Computed properties of KGaPbS4 (I-4)

This crystal was built from KGaSnS4 (I-4; itself a constructed crystal) by replacing Sn by Pb.

How was it computed?
Structure relaxed by r2SCAN in the program VASP. Relaxed separately: the hybrid HSE06 (VASP) and PBEsol (GPAW).

Computing times, on virtual CPUs of a shared Intel Xeon server
Method | k-points | One run
r2SCAN (VASP) | 5×5×5 | not given
r2SCAN (GPAW) | 5×5×5 | 3.1 min on 2 CPUs
PBEsol (GPAW) | 5×5×5 | 91 s on 2 CPUs
SCAN (GPAW) | 5×5×5 | 3.7 min on 4 CPUs
DD-r2SCANH (VASP) | 3×3×3 | not given
HSE06 (VASP) | 3×3×3 | not given
One run is the wall time to compute the 7-atom cell from scratch, at fixed geometry with those k-points, plus any analysis of its bands, orbitals and charges, which differs between methods. One run of DD-r2SCANH (VASP) leaves out the run for its permittivity. Semilocal runs correct the energies, forces and stresses of HSE06 (VASP) for a coarse k-mesh, and a single run's time leaves them out.

Spin-orbit coupling is left out of the properties listed below, though the crystal holds Pb. The formation energy's elemental references include the S8 molecule. The HSE06 k-mesh is coarse, which can put its gap about 0.05 eV off.

Where are the atoms?
The crystal is tetragonal (I-4). Its primitive cell in POSCAR format:
KGaPbS4
1.0
-3.4351 3.4351 4.4114
3.4351 -3.4351 4.4114
3.4351 3.4351 -4.4114
S K Ga Pb
4 1 1 1
Direct
0.9036 0.4767 0.0672
0.1636 0.0964 0.5731
0.4095 0.8364 0.9328
0.5233 0.5905 0.4269
0 0 0
0.25 0.75 0.5
0.5 0.5 0

K has 4 S at 3.12 Å; Ga has 4 S at 2.29 Å; Pb has 4 S at 2.51 Å.

What does the calculation predict?
Property | r2SCAN | HSE06 | PBEsol
Band gap (eV) | 2.05 | 2.75 | 1.78
Formation energy (eV/atom) | −0.721 | −0.638 | −0.584
Volume per atom (Å³) | 29.74 | 30.13 | 29.06
Bulk modulus (GPa) | 19 | n/a | 16
Harmonic-mean electron mass (m_e) | 0.823 | 0.726 | 0.627
Harmonic-mean hole mass (m_e) | 1.33 | 1.37 | 1.39

In r2SCAN the gap is direct; the valence edge is mainly S p; the conduction edge is mainly S p and Pb s. Local-orbital PBEsol+D3(BJ) in the program SIESTA disagrees on the harmonic-mean electron mass, giving 1.065 m_e.

What is known of its stability?
At 0 K, PBEsol finds no imaginary vibration at the zone centre.